Relaxed structures from a DFT study of P on B's site in Al7BN8 (Cm)

They can include metastable forms and reference structures, such as a clean host or a free molecule. Learned potentials proposed many of the starting structures, and made any amorphous part.

A periodic cell (Al42B5N48P, charge -1, atomic moments summing to 0.6 μB), relaxed in r2SCAN:
96
Lattice="9.7657 0 0.0055 4.8829 -9.1373 0.0027 -0.0177 0 -10.5579" pbc="T T T"
Al 5.034 -6.076 -10.55
Al 0.027 -0.003 -10.553
Al 5.032 -0.003 -10.553
N 8.021 -9.118 -10.524
Al 9.708 -6.109 -10.513
N 12.931 -6.087 -10.546
N 8.024 -3.067 -10.537
Al 9.892 -3.059 -10.531
Al 7.413 -7.518 -9.76
N 10.49 -7.614 -9.729
Al 12.313 -7.599 -9.688
Al 2.507 -1.55 -9.701
Al 7.396 -1.558 -9.667
N 5.541 -1.548 -9.694
N 5.524 -7.634 -9.616
Al 2.494 -4.612 -9.638
Al 7.416 -4.587 -9.605
N 10.376 -4.596 -9.63
N 5.511 -4.544 -9.633
N 10.38 -1.501 -9.625
N 8.321 -6.717 -8.405
N 3.178 -1.884 -8.061
Al 9.912 -7.486 -7.974
Al 4.899 -7.564 -7.86
Al 9.754 -4.615 -7.866
Al 4.954 -4.547 -7.86
Al 4.953 -1.553 -7.925
Al 9.789 -1.586 -7.859
N 12.782 -7.509 -7.811
N 3.048 -4.8 -7.787
N 7.885 -1.581 -7.808
N 7.869 -4.245 -7.734
N 10.302 -9.087 -7.048
Al 12.192 -9.114 -6.997
N 5.543 -6.078 -7.003
N 10.654 -6.068 -6.987
B 12.23 -6.083 -7.002
Al 7.393 -5.974 -7.042
Al 2.483 -3.167 -7.021
N 10.404 -3.079 -6.994
N 5.709 -3.013 -7
B 7.321 -2.997 -7.005
N 0.612 -0.021 -6.929
P 7.21 -8.853 -6.823
N 12.763 -6.105 -5.376
N 7.857 -3.001 -5.375
Al 9.762 -9.128 -5.277
Al 4.88 -6.085 -5.285
N 8.016 -6.076 -5.288
Al 9.895 -6.085 -5.272
N 3.103 -3.058 -5.267
Al 9.746 -3.05 -5.28
Al 4.982 -3.034 -5.278
N 12.791 -9.13 -5.239
N 2.952 -0.027 -5.2
Al 9.752 -0.005 -5.165
N 5.47 -7.591 -4.355
N 10.356 -7.628 -4.357
Al 2.489 -4.557 -4.376
N 5.493 -4.58 -4.381
Al 7.375 -4.566 -4.405
N 10.378 -4.544 -4.358
N 5.463 -1.494 -4.362
Al 12.227 -7.624 -4.348
Al 7.349 -7.528 -4.338
Al 2.459 -1.62 -4.306
Al 7.338 -1.497 -4.344
N 10.347 -1.547 -4.339
Al 4.944 -7.617 -2.57
Al 9.836 -7.59 -2.572
N 7.916 -4.669 -2.587
Al 4.947 -4.554 -2.603
Al 9.832 -4.584 -2.582
Al 4.951 -1.538 -2.578
Al 9.831 -1.518 -2.554
N 12.799 -7.743 -2.518
N 7.921 -7.478 -2.544
N 3.036 -4.456 -2.548
N 3.038 -1.664 -2.504
N 7.918 -1.395 -2.514
N 5.689 -6.079 -1.774
B 7.347 -6.047 -1.775
N 5.71 -0.003 -1.759
N 5.559 -9.131 -1.72
Al 7.401 -9.127 -1.708
N 10.423 -6.082 -1.703
Al 12.263 -6.088 -1.694
B 2.467 -3.075 -1.72
N 5.548 -3.054 -1.73
Al 7.388 -3.062 -1.701
N 10.584 -3.051 -1.737
B 7.354 -0.007 -1.725
N 7.838 -6.036 -0.316
N 2.987 -3.086 -0.2
N 7.925 -0.014 -0.149
Al 4.897 -3.053 -0.002

A periodic cell (Al42B5N48P, charge +2), relaxed in HSE06:
96
Lattice="9.7657 0 0.0055 4.8829 -9.1373 0.0027 -0.0177 0 -10.5579" pbc="T T T"
Al 5.004 -6.091 -10.547
N 12.896 -6.101 -10.535
Al 9.887 -3.059 -10.544
N 8.013 -3.049 -10.538
N 3.127 -0.006 -10.538
Al 5.01 -0.006 -10.547
Al 7.356 -7.636 -9.721
Al 12.247 -7.59 -9.667
Al 2.485 -4.619 -9.655
Al 7.368 -4.532 -9.652
Al 7.364 -1.561 -9.67
Al 2.473 -1.514 -9.723
N 5.489 -7.648 -9.634
N 10.361 -7.592 -9.64
N 5.489 -4.551 -9.635
N 10.371 -4.599 -9.632
N 5.478 -1.558 -9.643
N 10.373 -1.502 -9.632
Al 4.899 -7.561 -7.89
Al 9.92 -7.611 -7.862
Al 4.953 -4.589 -7.865
Al 9.836 -4.561 -7.862
Al 9.782 -1.589 -7.888
Al 5.036 -1.539 -7.866
N 7.928 -7.751 -7.799
N 12.776 -7.495 -7.8
N 3.035 -4.715 -7.802
N 7.919 -4.436 -7.799
N 7.892 -1.656 -7.803
N 3.045 -1.398 -7.801
N 5.541 -6.107 -6.997
N 10.59 -6.084 -7.005
B 12.216 -6.091 -6.983
Al 7.367 -6.031 -6.959
Al 2.484 -3.118 -6.963
N 5.706 -3.064 -7.008
B 7.333 -3.058 -6.986
N 10.424 -3.043 -6.995
N 0.804 -0.007 -7.018
P 2.49 -0.005 -7.01
N 5.527 -0.006 -6.993
Al 7.377 -0.006 -6.983
N 12.74 -6.098 -5.407
N 7.857 -3.051 -5.41
N 3 -0.007 -5.401
Al 4.872 -6.096 -5.276
N 8.019 -6.099 -5.257
N 3.136 -3.05 -5.261
Al 9.755 -3.054 -5.273
Al 4.952 -0.006 -5.252
N 8 -0.007 -5.258
Al 9.901 -6.088 -5.247
Al 5.019 -3.062 -5.25
Al 0.084 -0.006 -5.205
N 5.502 -7.599 -4.36
N 10.376 -7.638 -4.35
Al 12.259 -7.645 -4.354
N 5.497 -4.608 -4.358
Al 7.379 -4.6 -4.356
Al 2.496 -4.549 -4.359
N 10.38 -4.542 -4.355
N 10.384 -1.55 -4.357
N 5.493 -1.511 -4.354
Al 7.376 -1.505 -4.356
Al 7.369 -7.534 -4.315
Al 2.486 -1.615 -4.317
Al 4.957 -7.63 -2.568
Al 9.852 -7.607 -2.564
Al 4.963 -4.563 -2.576
Al 9.845 -4.588 -2.574
Al 4.969 -1.543 -2.568
Al 9.841 -1.52 -2.565
N 12.808 -7.751 -2.519
N 7.931 -7.491 -2.511
N 7.924 -4.711 -2.517
N 3.041 -4.439 -2.519
N 3.049 -1.657 -2.514
N 7.926 -1.399 -2.521
N 5.721 -6.097 -1.739
B 7.341 -6.08 -1.724
N 10.437 -6.095 -1.713
Al 12.275 -6.097 -1.702
B 2.457 -3.073 -1.727
N 5.554 -3.054 -1.716
Al 7.391 -3.053 -1.705
N 10.604 -3.052 -1.736
N 0.67 -0.006 -1.717
Al 2.508 -0.006 -1.713
N 5.72 -0.006 -1.739
B 7.343 -0.007 -1.728
N 7.87 -6.086 -0.127
N 2.987 -3.064 -0.13
N 7.863 -0.007 -0.131
Al 9.771 -6.088 -0.005
Al 4.888 -3.063 -0.008
Al 9.758 -0.006 -0.006

A periodic cell (Al42B5N48P, charge +1, net moment 1 μB), relaxed in HSE06:
96
Lattice="9.7657 0 0.0055 4.8829 -9.1373 0.0027 -0.0177 0 -10.5579" pbc="T T T"
Al 4.996 -6.092 -10.542
N 12.888 -6.085 -10.529
Al 4.845 -3.064 -10.549
N 8.018 -3.05 -10.535
Al 9.899 -3.059 -10.548
N 3.119 -0.034 -10.522
Al 5.001 -0.01 -10.541
Al 7.355 -7.647 -9.713
Al 12.245 -7.584 -9.662
Al 2.508 -1.588 -9.676
Al 7.366 -1.561 -9.662
N 5.486 -7.648 -9.631
N 10.356 -7.594 -9.639
Al 2.51 -4.566 -9.624
N 5.491 -4.559 -9.636
N 10.379 -4.597 -9.634
Al 7.368 -4.532 -9.645
N 5.487 -1.551 -9.647
N 10.385 -1.507 -9.631
Al 9.908 -7.624 -7.858
Al 4.885 -7.549 -7.885
Al 4.905 -4.565 -7.872
Al 9.855 -4.565 -7.86
Al 4.975 -1.571 -7.878
Al 9.803 -1.584 -7.886
N 7.916 -7.691 -7.79
N 12.768 -7.541 -7.8
N 7.931 -4.424 -7.794
N 7.909 -1.664 -7.799
N 3.027 -1.29 -7.758
N 3.002 -4.854 -7.749
Al 2.531 -3.121 -7.082
N 5.672 -9.11 -6.999
P 7.358 -9.074 -6.981
N 5.529 -6.088 -6.997
N 10.569 -6.11 -6.995
B 12.209 -6.13 -6.976
Al 7.355 -6.002 -6.955
N 5.727 -3.065 -7.003
B 7.344 -3.058 -6.992
N 10.447 -3.042 -7.005
N 5.513 -0.028 -6.997
Al 7.363 -0.033 -6.984
N 7.87 -9.102 -5.37
N 12.733 -6.127 -5.39
N 7.871 -3.05 -5.405
Al 4.863 -6.092 -5.276
Al 5.012 -3.061 -5.262
Al 9.771 -3.054 -5.289
N 3.132 -3.048 -5.317
Al 4.944 -0.008 -5.254
N 7.985 -0.011 -5.251
Al 4.951 -9.134 -5.2
N 8.005 -6.091 -5.247
Al 9.888 -6.096 -5.245
N 5.496 -4.602 -4.359
Al 7.377 -4.591 -4.352
Al 2.496 -4.549 -4.4
N 10.378 -4.545 -4.367
Al 2.487 -1.612 -4.355
N 5.491 -1.514 -4.355
Al 7.374 -1.512 -4.354
N 10.383 -1.544 -4.369
Al 12.249 -7.651 -4.341
N 5.49 -7.593 -4.349
N 10.365 -7.643 -4.342
Al 7.358 -7.524 -4.295
Al 4.95 -7.63 -2.559
Al 9.846 -7.609 -2.557
Al 4.956 -4.56 -2.579
Al 9.844 -4.587 -2.584
N 3.038 -4.45 -2.564
N 3.045 -1.651 -2.553
Al 4.963 -1.548 -2.57
Al 9.839 -1.521 -2.576
N 12.802 -7.755 -2.506
N 7.925 -7.49 -2.491
N 7.922 -4.711 -2.514
N 7.923 -1.4 -2.519
B 2.46 -3.073 -1.764
N 10.589 -3.053 -1.758
N 5.715 -6.097 -1.735
B 7.341 -6.086 -1.713
N 10.434 -6.093 -1.715
Al 12.273 -6.083 -1.701
N 5.55 -3.056 -1.709
Al 7.387 -3.054 -1.697
N 0.667 -0.01 -1.718
Al 2.506 -0.025 -1.703
N 5.713 -0.008 -1.735
B 7.344 -0.005 -1.719
N 2.972 -3.071 -0.251
N 7.872 -6.091 -0.123
N 7.868 -0.006 -0.131
Al 9.778 -6.083 -0.001
Al 9.769 -0.015 0.001

A periodic cell (Al42B5N48P), relaxed in HSE06:
96
Lattice="9.7657 0 0.0055 4.8829 -9.1373 0.0027 -0.0177 0 -10.5579" pbc="T T T"
Al 4.896 -9.125 -10.542
Al 9.91 -9.135 -10.533
Al 5 -6.07 -10.524
Al 9.767 -6.059 -10.545
N 12.893 -6.068 -10.521
Al 4.831 -3.022 -10.517
N 8.052 -3.045 -10.532
Al 9.925 -3.045 -10.543
N 3.133 -0.024 -10.491
Al 7.362 -7.626 -9.671
Al 12.244 -7.568 -9.652
Al 2.533 -1.632 -9.734
N 5.606 -1.519 -9.707
Al 7.435 -1.535 -9.671
N 5.486 -7.622 -9.609
N 10.357 -7.575 -9.637
N 10.409 -4.574 -9.62
Al 2.545 -4.536 -9.608
N 5.488 -4.535 -9.626
Al 7.367 -4.507 -9.626
N 10.411 -1.488 -9.613
N 3.443 -2.487 -8.398
Al 5.019 -1.675 -7.96
Al 9.855 -7.63 -7.861
Al 4.856 -7.517 -7.859
Al 4.861 -4.508 -7.868
Al 9.828 -1.54 -7.854
N 7.897 -7.589 -7.782
N 12.73 -7.562 -7.788
Al 9.862 -4.56 -7.849
N 7.952 -4.4 -7.783
N 7.933 -1.653 -7.791
N 2.97 -4.937 -7.733
P 7.333 -9.082 -7.004
N 5.581 -9.038 -6.961
B 12.19 -6.166 -6.992
N 10.545 -6.128 -6.988
N 5.505 -6.042 -6.991
Al 2.523 -3.236 -7.041
N 5.799 -3.081 -6.981
B 7.364 -3.063 -6.978
N 10.456 -3.027 -6.987
N 5.434 -0.079 -7.03
Al 7.319 -0.053 -6.982
Al 7.335 -5.964 -6.945
N 12.724 -6.128 -5.373
N 7.89 -3.036 -5.373
N 7.844 -9.048 -5.304
Al 4.853 -6.07 -5.269
N 3.135 -3.03 -5.304
Al 5.024 -3.042 -5.268
Al 9.776 -3.033 -5.272
Al 4.898 -0.007 -5.262
Al 4.921 -9.1 -5.19
N 7.987 -6.065 -5.229
Al 9.868 -6.088 -5.243
N 7.946 0 -5.243
Al 2.494 -4.545 -4.397
N 10.378 -4.538 -4.364
Al 2.483 -1.567 -4.365
N 10.373 -1.516 -4.362
N 5.471 -7.565 -4.327
N 10.35 -7.637 -4.344
Al 12.231 -7.641 -4.332
Al 7.344 -7.504 -4.275
N 5.492 -4.581 -4.346
Al 7.372 -4.569 -4.335
N 5.487 -1.501 -4.348
Al 7.367 -1.5 -4.341
Al 9.842 -7.592 -2.554
Al 9.837 -4.573 -2.582
N 3.037 -4.452 -2.58
Al 4.956 -4.541 -2.567
N 3.046 -1.627 -2.561
Al 4.963 -1.535 -2.564
Al 9.842 -1.501 -2.57
N 12.799 -7.741 -2.498
Al 4.948 -7.61 -2.543
N 7.923 -7.46 -2.465
N 7.92 -4.692 -2.499
N 7.926 -1.38 -2.506
B 2.464 -3.082 -1.779
N 10.582 -3.041 -1.768
N 5.562 -9.129 -1.704
N 10.601 -9.123 -1.735
B 12.237 -9.119 -1.71
N 5.715 -6.079 -1.717
B 7.345 -6.07 -1.692
N 10.434 -6.075 -1.708
Al 12.274 -6.068 -1.691
N 5.549 -3.041 -1.695
Al 7.386 -3.035 -1.68
Al 2.519 -0.007 -1.687
N 2.961 -3.087 -0.329
N 12.789 -9.108 -0.13
N 7.876 -6.069 -0.105

A periodic cell (Al42B5N48P, charge -1, net moment 1 μB), relaxed in HSE06:
96
Lattice="9.7657 0 0.0055 4.8829 -9.1373 0.0027 -0.0177 0 -10.5579" pbc="T T T"
N 8.028 -9.136 -10.53
Al 5.038 -6.099 -10.549
Al 9.701 -6.139 -10.5
N 12.927 -6.104 -10.525
Al 4.877 -3.085 -10.549
N 8.002 -3.081 -10.518
Al 9.874 -3.094 -10.53
Al 5.026 -0.018 -10.546
Al 7.402 -7.581 -9.658
N 10.481 -7.639 -9.692
Al 12.31 -7.615 -9.67
Al 7.353 -1.579 -9.658
Al 2.468 -1.534 -9.727
N 5.493 -7.652 -9.633
Al 2.478 -4.644 -9.623
N 5.512 -4.568 -9.62
Al 7.409 -4.609 -9.603
N 10.363 -4.623 -9.616
N 5.477 -1.573 -9.643
N 10.354 -1.538 -9.633
N 8.338 -6.698 -8.338
Al 4.903 -7.604 -7.877
Al 9.925 -7.489 -7.927
Al 9.737 -4.657 -7.859
N 3.023 -1.633 -7.886
Al 9.713 -1.649 -7.885
Al 4.969 -1.523 -7.86
N 12.787 -7.498 -7.788
N 3.067 -4.75 -7.78
Al 4.975 -4.595 -7.849
N 7.832 -1.598 -7.797
N 7.846 -4.222 -7.728
P 2.353 -0.069 -7.411
N 10.308 -9.085 -6.994
Al 12.196 -9.108 -6.962
N 5.573 -6.134 -6.998
N 10.688 -6.065 -6.963
B 12.248 -6.078 -6.966
Al 7.411 -5.916 -7.008
N 10.383 -3.108 -6.999
N 5.662 -3.032 -6.991
B 7.304 -2.987 -6.996
N 0.644 -0.11 -7.038
Al 2.452 -3.175 -6.95
N 12.79 -6.1 -5.374
N 7.858 -3.02 -5.381
Al 4.908 -6.11 -5.274
N 8.026 -6.098 -5.274
Al 9.752 -3.075 -5.268
Al 9.744 -9.134 -5.199
Al 9.913 -6.109 -5.248
N 3.114 -3.067 -5.235
Al 4.996 -3.047 -5.24
Al 0.114 -0.041 -5.214
N 7.998 -0.006 -5.249
N 3.059 -0.039 -4.949
N 5.495 -7.611 -4.359
N 5.506 -4.603 -4.366
Al 7.39 -4.591 -4.377
Al 7.39 -7.575 -4.309
N 10.423 -7.625 -4.33
Al 12.285 -7.647 -4.342
Al 2.502 -4.564 -4.341
N 10.388 -4.563 -4.34
Al 2.489 -1.607 -4.258
N 10.363 -1.588 -4.329
N 5.521 -1.524 -4.339
Al 7.384 -1.499 -4.339
Al 4.968 -7.642 -2.574
Al 9.849 -7.602 -2.563
N 7.932 -4.677 -2.557
Al 4.963 -4.575 -2.585
Al 9.845 -4.607 -2.562
Al 4.96 -1.56 -2.569
N 12.82 -7.768 -2.496
N 7.928 -7.445 -2.492
N 3.048 -4.472 -2.508
Al 9.847 -1.541 -2.549
N 7.933 -1.401 -2.494
N 3.041 -1.732 -2.434
N 5.699 -6.101 -1.761
Al 7.417 -9.132 -1.715
B 7.362 -6.091 -1.737
N 10.434 -6.103 -1.676
Al 12.271 -6.114 -1.677
B 2.476 -3.077 -1.69
N 5.557 -3.071 -1.706
Al 7.397 -3.07 -1.693
N 10.597 -3.076 -1.714
N 0.691 -0.018 -1.718
N 5.721 -0.023 -1.744
B 7.36 -0.026 -1.72
N 7.832 -6.07 -0.266
N 2.99 -3.104 -0.119
N 7.904 -0.04 -0.134
Al 0.029 -0.025 -0.002

A periodic cell (Al42B5N48P, charge -2), relaxed in HSE06:
96
Lattice="9.7657 0 0.0055 4.8829 -9.1373 0.0027 -0.0177 0 -10.5579" pbc="T T T"
Al 4.967 -6.029 -10.546
N 12.859 -6.047 -10.524
Al 4.771 -2.974 -10.493
N 8.012 -3.03 -10.538
N 5.441 -7.591 -9.667
Al 7.328 -7.63 -9.73
N 10.348 -7.563 -9.653
Al 12.218 -7.553 -9.668
N 5.581 -1.476 -9.698
Al 7.409 -1.514 -9.686
N 10.324 -1.487 -9.668
N 10.364 -4.569 -9.631
Al 2.496 -4.515 -9.615
N 5.455 -4.501 -9.631
Al 7.335 -4.492 -9.629
Al 2.481 -1.471 -9.613
N 3.462 -2.439 -8.355
Al 9.821 -7.608 -7.867
Al 4.815 -7.496 -7.91
N 7.908 -7.472 -7.94
Al 4.829 -4.465 -7.877
Al 9.837 -4.538 -7.859
Al 5.03 -1.626 -7.924
Al 9.76 -1.515 -7.903
N 12.692 -7.524 -7.805
N 7.929 -4.377 -7.786
N 7.876 -1.637 -7.801
N 2.941 -4.898 -7.746
P 7.226 -9.12 -7.49
N 5.466 -9.034 -7.072
N 10.533 -6.097 -7.002
B 12.167 -6.138 -7.011
N 5.486 -6.025 -7.027
Al 7.326 -5.977 -6.977
Al 2.517 -3.193 -7.024
N 5.789 -3.067 -6.975
B 7.351 -3.053 -6.985
N 10.441 -2.991 -7.021
N 5.413 -0.035 -6.979
Al 7.303 -0.017 -6.969
N 12.736 -6.104 -5.398
N 7.903 -3.031 -5.397
N 12.87 -9.124 -5.25
Al 4.861 -6.055 -5.295
Al 9.868 -6.084 -5.254
N 3.132 -3.034 -5.284
Al 5.022 -3.024 -5.262
Al 9.783 -3.019 -5.294
Al 4.991 -9.092 -5.249
Al 9.735 -9.132 -5.162
N 7.981 -6.068 -5.249
N 8.05 -9.095 -4.554
N 5.47 -7.543 -4.355
N 5.493 -4.571 -4.354
Al 7.373 -4.56 -4.356
Al 2.496 -4.546 -4.388
N 10.376 -4.525 -4.378
Al 7.401 -1.49 -4.354
N 10.367 -1.519 -4.377
N 10.422 -7.581 -4.347
Al 12.269 -7.622 -4.349
Al 2.493 -1.577 -4.285
N 5.553 -1.528 -4.339
Al 7.358 -7.5 -4.227
Al 4.953 -7.585 -2.569
Al 9.802 -7.573 -2.595
Al 9.824 -4.557 -2.594
N 3.033 -4.479 -2.571
Al 4.94 -4.519 -2.571
Al 4.924 -1.528 -2.587
Al 9.839 -1.492 -2.586
N 12.806 -7.73 -2.503
N 7.911 -4.631 -2.524
N 3.007 -1.76 -2.474
N 7.927 -1.36 -2.509
N 7.89 -7.326 -2.414
Al 7.421 -9.134 -1.797
N 10.586 -9.106 -1.766
N 10.553 -3.038 -1.77
N 5.568 -9.111 -1.749
B 12.228 -9.103 -1.737
N 10.415 -6.065 -1.716
Al 12.256 -6.069 -1.7
N 5.687 -6.044 -1.728
B 7.341 -6.042 -1.679
B 2.455 -3.037 -1.723
N 5.52 -3.017 -1.679
Al 7.359 -3.007 -1.69
N 2.908 -3.058 -0.251
N 12.767 -9.089 -0.153
N 7.842 -6.022 -0.12
Al 4.894 -9.107 -0.03
N 8.037 -9.126 -0.048
Al 9.905 -9.11 -0.011
Al 9.745 -6.055 0
Al 9.91 -3.04 -0.006

A periodic cell (Al42B5N48P, charge -3, net moment 1 μB), relaxed in HSE06:
96
Lattice="9.7657 0 0.0055 4.8829 -9.1373 0.0027 -0.0177 0 -10.5579" pbc="T T T"
Al 9.653 -6.141 -10.462
N 12.9 -6.061 -10.538
N 8.008 -3.069 -10.526
Al 9.884 -3.073 -10.53
Al 4.844 -3.031 -10.545
N 5.423 -7.606 -9.692
N 10.502 -7.638 -9.712
Al 12.324 -7.592 -9.692
Al 7.381 -1.557 -9.672
Al 2.491 -1.503 -9.679
N 5.534 -1.532 -9.684
N 10.356 -1.504 -9.651
Al 7.356 -7.622 -9.609
Al 2.47 -4.597 -9.618
Al 7.383 -4.585 -9.601
N 10.355 -4.607 -9.623
N 5.482 -4.526 -9.632
N 8.413 -6.663 -8.397
N 3.21 -1.953 -8.084
Al 4.872 -7.558 -7.907
Al 9.961 -7.506 -7.934
Al 9.721 -4.66 -7.866
Al 4.936 -4.532 -7.858
Al 9.754 -1.604 -7.888
Al 4.958 -1.544 -7.898
N 12.748 -7.495 -7.804
N 3.036 -4.811 -7.772
N 7.855 -1.604 -7.812
N 7.842 -4.25 -7.731
P 7.092 -8.714 -7.383
N 10.312 -9.099 -6.987
Al 12.207 -9.122 -6.968
N 5.53 -6.069 -7.026
N 10.675 -6.064 -6.961
B 12.238 -6.085 -6.996
Al 7.392 -6.018 -7.03
Al 2.474 -3.169 -7.006
N 10.389 -3.096 -7.015
N 5.711 -3.02 -6.989
B 7.31 -3.005 -7.006
N 0.498 -0.027 -7.038
N 12.788 -6.101 -5.374
N 7.881 -3.016 -5.383
Al 4.901 -6.086 -5.299
N 8.025 -6.077 -5.275
Al 9.906 -6.094 -5.256
N 3.111 -3.061 -5.256
Al 9.765 -3.062 -5.289
Al 4.997 -3.034 -5.266
Al 9.76 -9.134 -5.174
N 12.852 -9.135 -5.231
Al 0.08 -0.011 -5.23
N 3.192 -0.032 -4.575
N 5.484 -7.588 -4.374
Al 2.503 -4.562 -4.364
N 5.507 -4.587 -4.378
Al 7.391 -4.573 -4.39
N 10.365 -1.566 -4.353
Al 7.381 -7.554 -4.314
N 10.434 -7.59 -4.331
Al 12.278 -7.63 -4.342
N 10.389 -4.548 -4.346
N 5.551 -1.545 -4.344
Al 7.393 -1.505 -4.344
Al 2.491 -1.62 -4.244
Al 4.966 -7.617 -2.586
Al 9.805 -7.585 -2.581
N 7.922 -4.633 -2.566
Al 9.83 -4.595 -2.565
Al 4.948 -4.549 -2.601
Al 4.926 -1.541 -2.598
Al 9.847 -1.529 -2.568
N 12.816 -7.752 -2.498
N 7.89 -7.361 -2.478
N 3.038 -4.492 -2.538
N 7.934 -1.386 -2.501
N 3.015 -1.782 -2.423
Al 7.427 -9.121 -1.779
N 5.672 -6.068 -1.777
N 0.694 -0.002 -1.751
N 5.707 -0.005 -1.77
B 7.34 -6.072 -1.728
N 10.399 -6.095 -1.668
Al 12.24 -6.099 -1.682
B 2.469 -3.068 -1.682
N 10.572 -3.066 -1.728
N 5.538 -3.046 -1.713
Al 7.38 -3.045 -1.693
B 7.356 -0.005 -1.735
N 7.789 -6.044 -0.256
N 2.962 -3.091 -0.171
N 7.91 -0.02 -0.164
N 8.038 -9.121 -0.025
Al 5.026 -6.051 -0.014
Al 0.031 -0.001 -0.03
Al 5.034 0 -0.007

A periodic cell (Al42B5N48P, charge -4), relaxed in HSE06:
96
Lattice="9.7657 0 0.0055 4.8829 -9.1373 0.0027 -0.0177 0 -10.5579" pbc="T T T"
Al 5.016 -0.007 -10.55
N 12.882 -6.06 -10.521
N 8.001 -3.083 -10.51
Al 9.879 -3.087 -10.513
Al 4.809 -3.03 -10.508
Al 9.621 -6.159 -10.402
N 10.515 -7.658 -9.695
N 5.387 -7.611 -9.703
Al 12.34 -7.602 -9.663
Al 7.386 -1.566 -9.655
Al 2.495 -1.524 -9.657
N 5.547 -1.532 -9.679
Al 7.325 -7.627 -9.567
Al 2.466 -4.585 -9.59
Al 7.363 -4.598 -9.572
N 10.353 -4.611 -9.605
N 5.462 -4.529 -9.618
N 10.359 -1.515 -9.631
N 8.469 -6.601 -8.447
N 3.31 -2.226 -8.21
Al 4.942 -7.564 -7.872
Al 9.949 -7.544 -7.92
Al 9.682 -4.715 -7.857
Al 4.954 -1.572 -7.895
Al 9.758 -1.613 -7.86
N 12.768 -7.518 -7.783
Al 4.88 -4.497 -7.847
N 7.859 -1.623 -7.798
N 2.996 -4.873 -7.743
N 7.82 -4.278 -7.709
P 7.115 -8.621 -7.357
N 10.323 -9.133 -6.972
Al 7.341 -6.14 -7.041
B 12.227 -6.131 -6.992
N 5.477 -6.013 -7
Al 2.458 -3.224 -7.009
N 10.379 -3.126 -7.005
N 5.719 -3.02 -6.963
B 7.3 -3.036 -6.993
N 0.493 -0.047 -7.012
Al 7.341 -0.002 -6.962
N 10.663 -6.109 -6.939
N 7.877 -3.028 -5.361
Al 4.879 -6.088 -5.283
N 8.011 -6.088 -5.268
N 12.772 -6.123 -5.34
N 3.097 -3.076 -5.254
Al 9.755 -3.078 -5.279
Al 4.988 -3.046 -5.255
Al 9.89 -6.114 -5.244
Al 0.07 -0.022 -5.226
Al 4.862 -0.011 -5.171
N 7.956 -0.015 -5.209
N 3.182 -0.043 -4.551
N 5.47 -7.599 -4.36
Al 2.485 -4.582 -4.356
N 5.49 -4.591 -4.353
Al 7.375 -4.587 -4.389
Al 7.367 -7.564 -4.312
N 10.419 -7.609 -4.31
Al 12.265 -7.644 -4.32
N 10.372 -4.565 -4.329
N 5.536 -1.557 -4.326
N 10.352 -1.579 -4.339
Al 7.379 -1.523 -4.327
Al 2.476 -1.631 -4.243
Al 4.951 -7.626 -2.571
Al 9.787 -7.596 -2.561
Al 4.928 -4.554 -2.581
N 7.901 -4.645 -2.56
Al 4.912 -1.553 -2.58
Al 9.832 -1.544 -2.556
N 12.8 -7.766 -2.476
N 7.87 -7.371 -2.468
Al 9.806 -4.612 -2.545
N 3.017 -4.506 -2.534
N 7.92 -1.401 -2.484
N 3 -1.795 -2.426
Al 7.42 -9.133 -1.765
N 5.652 -6.076 -1.768
N 5.696 -0.016 -1.757
B 7.321 -6.083 -1.713
Al 12.218 -6.108 -1.659
B 2.456 -3.082 -1.682
N 5.521 -3.055 -1.687
Al 7.364 -3.062 -1.673
N 10.55 -3.079 -1.72
N 0.686 -0.016 -1.746
B 7.351 -0.018 -1.714
N 10.376 -6.109 -1.639
N 7.761 -6.052 -0.247
N 2.935 -3.102 -0.2
N 7.913 -0.034 -0.154
N 8.032 -9.127 -0.006
Al 5.006 -6.05 -0.004
Al 0.03 -0.014 -0.019
